Relaxed structures from a DFT study of an ordered monolayer of the silanetriol C6H8O3Si (O-H* + R-Si(OH)3 → O-Si(OH)2R* + H2O, R = phenyl) on α-cristobalite SiO2(101) with 4.9 single silanols per nm²

They can include metastable forms, forms that only their symmetry keeps from distorting, and reference structures, such as a clean host or a free molecule. Many lattices were held, and may come from another functional. Learned potentials proposed many of the starting structures, and made any amorphous part.

A slab (12 C, 16 H, 20 O and 10 Si atoms), relaxed in rev-vdW-DF2 with the first 10 atoms held:
58
Lattice="3.7273 -3.173 0 5.4021 6.3459 0 0 0 36" pbc="T T F"
H 7.08 2.814 1
H 1.73 0.184 1.474
O 5.86 1.102 2.332
Si 6.589 2.542 2.355
Si 2.254 0.294 2.843
O 5.539 3.691 2.774
O 3.727 -0.357 2.898
Si 5.232 0.017 3.345
O 2.383 1.84 3.29
O 7.806 2.577 3.414
O 1.284 -0.483 3.885
Si 5.386 4.898 3.851
O 5.216 0.531 4.906
O 5.216 4.29 5.33
Si 5.097 0.102 6.48
O 4.553 -1.424 6.708
Si 5.755 4.604 6.833
O 1.942 -1.433 6.881
O 6.556 0.242 7.182
O 4.033 1.054 7.268
O 8.692 2.709 7.436
Si 3.293 -2.023 7.561
O 5.429 3.252 7.662
Si 3.988 2.542 7.913
O 3.377 -1.675 9.166
O 3.785 2.492 9.533
H 1.22 0.882 9.884
H 6.37 3.511 9.879
H 4.476 5.087 9.887
O 6.262 4.492 10.001
O 7.229 1.885 10.075
O 2.063 0.487 10.203
H 4.601 1.063 10.198
Si 2.311 -1.11 10.337
O 5.14 0.284 10.479
Si 3.032 3.545 10.594
H 8.718 2.741 11.829
H 5.719 3.111 11.974
C 2.875 -1.487 12.068
C 3.571 3.159 12.328
C 8.63 3.576 12.525
H 2.499 0.55 12.701
C 4.919 3.046 12.715
C 2.773 -0.457 13.022
H 5.26 -0.02 13.054
C 6.313 -0.099 13.329
C 8.865 3.33 13.878
C 5.269 2.863 14.053
H 5.408 5.496 14.201
H 6.323 2.779 14.325
C 3.007 -0.7 14.377
C 2.935 2.893 14.669
C 3.35 -1.981 14.809
C 4.278 2.793 15.034
H 2.917 0.122 15.091
H 5.874 -0.336 15.425
H 3.531 -2.178 15.87
H 4.556 2.652 16.082

A slab (12 C, 16 H, 20 O and 10 Si atoms), relaxed in rev-vdW-DF2 with the first 10 atoms held:
58
Lattice="3.7273 -3.173 0 5.4021 6.3459 0 0 0 36" pbc="T T F"
H 7.08 2.814 1
H 1.73 0.184 1.474
O 5.86 1.102 2.332
Si 6.589 2.542 2.355
Si 2.254 0.294 2.843
O 5.539 3.691 2.774
O 3.727 -0.357 2.898
Si 5.232 0.017 3.345
O 2.383 1.84 3.29
O 7.806 2.577 3.414
O 1.285 -0.487 3.885
Si 5.385 4.898 3.852
O 5.229 0.526 4.908
O 5.194 4.303 5.334
Si 5.114 0.077 6.477
O 4.608 -1.463 6.689
O 2.018 -1.627 6.786
Si 5.817 4.517 6.82
O 6.569 0.221 7.189
O 4.023 1.003 7.259
Si 3.37 -2.095 7.548
O 5.155 5.811 7.527
O 5.447 3.163 7.625
Si 3.994 2.495 7.904
O 3.403 -1.662 9.135
O 3.795 2.435 9.525
H 1.2 0.863 9.863
H 5.472 4.687 9.942
H 6.886 2.606 9.964
O 6.384 4.298 9.994
O 7.42 1.772 10.053
O 2.04 0.454 10.175
H 4.625 1.042 10.181
Si 2.329 -1.135 10.31
O 5.169 0.263 10.458
Si 3.063 3.505 10.58
H 8.707 2.727 11.813
C 2.9 -1.496 12.043
H 5.738 3.1 11.971
C 3.591 3.128 12.319
C 8.64 3.567 12.507
H 2.53 0.546 12.665
C 4.938 3.028 12.712
C 2.799 -0.461 12.991
H 5.277 -0.053 13.037
C 2.602 3.048 13.316
C 8.87 3.325 13.862
C 5.284 2.863 14.053
H 5.403 5.49 14.191
C 3.021 -0.701 14.349
H 6.337 2.788 14.331
C 2.947 2.889 14.66
C 3.356 -1.982 14.788
C 4.289 2.799 15.031
H 2.927 0.124 15.06
H 5.884 -0.333 15.414
H 3.528 -2.176 15.851
H 4.565 2.676 16.082

A slab (12 C, 16 H, 20 O and 10 Si atoms), relaxed in rev-vdW-DF2 with the first 10 atoms held:
58
Lattice="3.7273 -3.173 0 5.4021 6.3459 0 0 0 36" pbc="T T F"
H 7.08 2.814 1
H 1.73 0.184 1.474
O 5.86 1.102 2.332
Si 6.589 2.542 2.355
Si 2.254 0.294 2.843
O 5.539 3.691 2.774
O 3.727 -0.357 2.898
Si 5.232 0.017 3.345
O 2.383 1.84 3.29
O 7.806 2.577 3.414
O 1.287 -0.488 3.895
Si 5.384 4.893 3.852
O 5.218 0.589 4.885
O 5.214 4.247 5.32
Si 4.743 0.329 6.426
O 4.052 -1.128 6.565
O 7.378 3.646 6.819
Si 5.917 4.356 6.781
O 3.647 1.442 6.887
O 0.699 -0.444 7.262
Si 3.434 -2.334 7.453
O 6.008 0.439 7.452
O 4.924 3.589 7.779
Si 3.571 2.724 7.894
O 3.304 -1.982 9.056
O 3.426 2.329 9.477
H 2.298 -0.476 9.764
H 5.327 4.303 9.995
H 5.594 -0.245 10.132
H 6.824 2.196 10.104
O 4.809 5.145 10.077
O 5.913 2.59 10.175
Si 3.882 -2.913 10.345
O 1.777 0.159 10.302
O 4.744 0.139 10.457
Si 4.55 1.75 10.591
H 6.651 4.041 11.801
H 3.684 4.315 11.995
C 3.406 -2.366 12.058
C 4.05 2.195 12.323
C 7.48 4.106 12.505
H 1.741 0.75 12.714
C 3.743 3.507 12.728
C 4.429 -2.31 13.022
H 4.384 0.178 13.03
C 4.143 1.203 13.315
C 7.186 4.288 13.856
C 3.535 3.816 14.072
H 6.144 4.383 14.168
C 4.136 -2.135 14.377
H 7.023 1.67 14.356
C 3.943 1.511 14.662
C 2.813 -2.006 14.797
C 3.639 2.818 15.044
H 1.228 1.071 15.099
H 4.029 0.719 15.412
H 2.578 -1.869 15.857
H 3.48 3.064 16.098

A slab (4 H, 16 O and 8 Si atoms), relaxed in rev-vdW-DF2 with the first 10 atoms held:
28
Lattice="3.7273 -3.173 0 5.4021 6.3459 0 0 0 36" pbc="T T F"
H 7.08 2.814 1
H 1.73 0.184 1.474
O 5.86 1.102 2.332
Si 6.589 2.542 2.355
Si 2.254 0.294 2.843
O 5.539 3.691 2.774
O 3.727 -0.357 2.898
Si 5.232 0.017 3.345
O 2.383 1.84 3.29
O 7.806 2.577 3.414
O 1.287 -0.498 3.894
Si 5.377 4.887 3.88
O 5.255 0.656 4.84
O 5.184 4.315 5.397
O 3.745 -1.005 6.268
Si 4.546 0.421 6.276
O 3.498 1.625 6.593
Si 5.224 4.842 6.948
O 8.092 3.042 7.082
Si 2.839 -1.724 7.435
O 5.69 0.447 7.439
O 6.727 5.215 7.448
Si 3.269 2.709 7.793
O 4.57 3.688 7.901
O 3.474 -1.357 8.902
H 4.432 -1.49 9.066
O 2.876 1.937 9.187
H 3.28 1.068 9.38

A slab (6 C, 10 H, 18 O and 9 Si atoms), relaxed in rev-vdW-DF2 with the first 10 atoms held:
43
Lattice="3.7273 -3.173 0 5.4021 6.3459 0 0 0 36" pbc="T T F"
H 7.08 2.814 1
H 1.73 0.184 1.474
O 5.86 1.102 2.332
Si 6.589 2.542 2.355
Si 2.254 0.294 2.843
O 5.539 3.691 2.774
O 3.727 -0.357 2.898
Si 5.232 0.017 3.345
O 2.383 1.84 3.29
O 7.806 2.577 3.414
O 1.286 -0.496 3.897
Si 5.378 4.886 3.865
O 5.248 0.662 4.844
O 5.188 4.26 5.354
Si 4.747 0.459 6.377
O 4.037 -0.998 6.487
O 3.686 1.621 6.786
Si 5.869 4.441 6.824
O 7.339 3.741 6.873
O 0.66 -0.334 7.199
Si 3.435 -2.2 7.382
O 6.007 0.58 7.401
Si 3.536 2.826 7.878
O 4.895 3.732 7.916
O 3.42 -1.726 8.956
O 3.279 2.24 9.359
H 2.874 -2.258 9.584
H 5.885 2.136 9.806
H 4.385 -0.887 10.119
H 6.416 4.449 10.491
C 6.561 2.298 10.65
O 4.863 -0.416 10.849
Si 2.786 2.658 10.892
C 6.883 3.608 11.016
C 7.061 1.199 11.374
H 3.909 0.801 11.57
O 3.326 1.528 11.924
C 7.739 3.842 12.101
H 2.591 -1.48 12.387
C 4.18 4.626 12.465
C 8.254 2.761 12.818
H 4.574 3.786 13.043
H 8.925 2.94 13.662

A slab (6 C, 10 H, 18 O and 9 Si atoms), relaxed in rev-vdW-DF2 with the first 10 atoms held:
43
Lattice="3.7273 -3.173 0 5.4021 6.3459 0 0 0 36" pbc="T T F"
H 7.08 2.814 1
H 1.73 0.184 1.474
O 5.86 1.102 2.332
Si 6.589 2.542 2.355
Si 2.254 0.294 2.843
O 5.539 3.691 2.774
O 3.727 -0.357 2.898
Si 5.232 0.017 3.345
O 2.383 1.84 3.29
O 7.806 2.577 3.414
O 1.292 -0.503 3.899
Si 5.376 4.89 3.869
O 5.277 0.623 4.86
O 5.136 4.319 5.372
O 4.057 -1.248 6.285
Si 4.739 0.236 6.344
O 3.618 1.321 6.805
O 7.263 3.716 6.846
Si 5.768 4.356 6.871
Si 3.357 -2.258 7.358
O 5.946 0.278 7.436
O 5.9 5.886 7.457
Si 3.5 2.543 7.884
O 4.833 3.475 7.851
O 3.323 -1.568 8.859
H 2.795 -0.747 8.937
O 3.308 1.903 9.355
H 4.433 -1.163 10.265
H 5.519 3.46 10.33
O 4.958 -0.615 10.895
Si 2.861 2.283 10.92
C 5.021 4.12 11.047
H 1.321 -0.896 11.193
C 3.719 3.821 11.493
C 5.702 5.24 11.522
H 3.873 0.377 11.617
O 3.105 0.969 11.845
C 6.855 1.504 12.443
C 8.827 2.908 12.461
H 3.968 -2.566 12.833
H 5.846 1.303 12.814
C 7.539 2.622 12.922
H 7.06 3.28 13.651

A slab (6 C, 10 H, 18 O and 9 Si atoms), relaxed in rev-vdW-DF2 with the first 10 atoms held:
43
Lattice="3.7273 -3.173 0 5.4021 6.3459 0 0 0 36" pbc="T T F"
H 7.08 2.814 1
H 1.73 0.184 1.474
O 5.86 1.102 2.332
Si 6.589 2.542 2.355
Si 2.254 0.294 2.843
O 5.539 3.691 2.774
O 3.727 -0.357 2.898
Si 5.232 0.017 3.345
O 2.383 1.84 3.29
O 7.806 2.577 3.414
O 1.285 -0.499 3.896
Si 5.375 4.884 3.865
O 5.272 0.662 4.848
O 5.168 4.248 5.346
O 4.195 -1.126 6.429
Si 4.853 0.354 6.39
O 7.418 3.71 6.671
Si 5.934 4.367 6.782
O 3.764 1.437 6.924
O 0.688 -0.426 7.234
Si 3.474 -2.278 7.314
O 6.145 0.476 7.379
Si 3.651 2.73 7.913
O 5.044 3.577 7.891
O 3.268 -1.833 8.847
O 3.303 2.342 9.466
H 3.763 1.564 9.876
H 7.74 2.41 10.141
H 5.388 -0.383 10.161
Si 3.219 -1.11 10.309
O 1.951 -0.079 10.434
O 4.492 -0.066 10.449
H 1.11 -0.432 10.783
C 8.008 2.599 11.185
C 3.065 -2.471 11.573
H 3.833 3.748 11.785
C 4.177 4.731 12.113
C 3.396 -2.264 12.924
H 3.758 -1.284 13.249
C 4.526 4.954 13.446
C 8.694 3.045 13.852
H 4.461 4.14 14.171
H 8.968 3.218 14.895
